Relaxed crystal structures

GaPO4 (I41/amd), relaxed in PBE:
{"group": "I4_1/amd", "origin": 2, "cell": {"a": 6.331, "c": 5.859}, "sites": [["Ga", "4a", 0, 0.75, 0.125], ["P", "4b", 0, 0.25, 0.375], ["O", "16h", 0, 0.0631, 0.2023]]}

GaPO4 (P21/c), relaxed in PBE:
{"group": "P2_1/c", "cell": {"a": 5.643, "b": 4.399, "c": 5.089, "beta": 122.78}, "sites": [["Ga", "2a", 0, 0, 0], ["P", "2b", 0.5, 0, 0], ["O", "4e", 0.1849, 0.3422, 0.304], ["O", "4e", 0.6314, 0.2844, 0.315]]}

GaPO4 (Imma), relaxed in PBE:
{"group": "Imma", "cell": {"a": 5.358, "b": 6.376, "c": 7.044}, "sites": [["Ga", "4a", 0, 0, 0], ["P", "4e", 0, 0.25, 0.3875], ["O", "8h", 0, 0.0465, 0.2715], ["O", "8i", 0.2475, 0.25, 0.5138]]}

GaPO4 (C2/m), relaxed in PBE:
{"group": "C2/m", "cell": {"a": 9.259, "b": 6.268, "c": 4.587, "beta": 109.09}, "sites": [["Ga", "4g", 0, 0.2461, 0], ["P", "4i", 0.186, 0, 0.6503], ["O", "8j", 0.1294, 0.2073, 0.7535], ["O", "4i", 0.3692, 0, 0.7823], ["O", "4i", 0.1334, 0, 0.2866]]}

GaPO4 (P-1), relaxed in PBE:
{"group": "P-1", "cell": {"a": 7.139, "b": 5.242, "c": 5.313, "alpha": 114.94, "beta": 59.73, "gamma": 104.66}, "sites": [["Ga", "2i", 0.2141, 0.1867, 0.0301], ["P", "2i", 0.2689, 0.823, 0.3494], ["O", "2i", 0.8692, 0.0883, 0.2803], ["O", "2i", 0.2739, 0.0749, 0.2694], ["O", "2i", 0.145, 0.5644, 0.2073], ["O", "2i", 0.4943, 0.7532, 0.2613]]}

GaPO4 (C2), relaxed in PBE:
{"group": "C2", "cell": {"a": 8.798, "b": 7.44, "c": 4.812, "beta": 99.29}, "sites": [["Ga", "2a", 0, -0.077, 0], ["Ga", "2b", 0, 0.5, 0.5], ["P", "4c", 0.2011, 0.5857, 0.1007], ["O", "4c", 0.1202, 0.0744, 0.8163], ["O", "4c", 0.1615, 0.5835, 0.7759], ["O", "4c", 0.128, 0.4276, 0.2457], ["O", "4c", 0.1412, 0.7656, 0.2149]]}
